Relaxed structures from a DFT study of the gas-phase ligand exchange ReF6 + Si2H6 → ReHF5 + SiH3SiH2F

They can include metastable forms and fragments. Learned potentials proposed many of the starting structures.

A free molecule (5 F, 1 H and 1 Re atoms, doublet), relaxed in ωB97X-D3(BJ):
7
pbc="F F F"
Re -0.023 -0.095 -0.061
F -0.422 0.828 -1.608
F -0.575 1.246 1.081
F -1.819 -0.531 0.2
F 1.071 -1.076 -1.118
F 0.503 -1.252 1.278
H 1.264 0.881 0.229
